Relaxed structures from a DFT study of the gas-phase reaction MoO2Br2 + B(OH)(OSiH3)2 → MoO(OB(OSiH3)2)(OH)Br2; second reactant: a molecular model of boron's hydroxyl, surface modeled: silica

They can include metastable forms and fragments. Learned potentials proposed many of the starting structures.

A free molecule (1 B, 2 Br, 7 H, 1 Mo, 5 O and 2 Si atoms, singlet), relaxed in ωB97X-D3(BJ):
18
pbc="F F F"
Mo 0.893 1.201 1.107
Br -1.051 -0.132 2.042
Br 1.784 2.83 -0.467
O 0.189 2.5 2.214
H -0.744 2.703 2.362
O 2.205 0.705 1.952
O 0.76 -0.069 -0.226
B -0.211 -0.81 -0.914
O -1.32 -0.197 -1.401
Si -2.019 1.252 -1.063
H -3.301 1.052 -0.355
H -1.121 2.071 -0.196
H -2.214 1.989 -2.331
O 0.013 -2.125 -1.121
Si 1.27 -3.038 -0.523
H 2.544 -2.608 -1.148
H 0.974 -4.443 -0.881
H 1.349 -2.882 0.949

The reactants' complex (1 B, 2 Br, 7 H, 1 Mo, 5 O and 2 Si atoms, singlet), relaxed in ωB97X-D3(BJ):
18
pbc="F F F"
Mo -0.011 -1.353 2.759
Br 0.92 0.747 3.474
Br -1.869 -1.458 1.214
O 1.146 -2.505 2.451
O -0.742 -1.87 4.148
O 1.103 -0.546 0.574
H 1.661 -1.32 0.42
B 0.499 -0.119 -0.607
O 0.682 -0.866 -1.73
Si 0.033 -0.574 -3.234
H 0.506 0.735 -3.746
H 0.509 -1.667 -4.111
H -1.448 -0.583 -3.156
O -0.227 1.023 -0.631
Si -0.603 2.305 0.348
H 0.639 2.909 0.883
H -1.318 3.279 -0.509
H -1.482 1.862 1.453
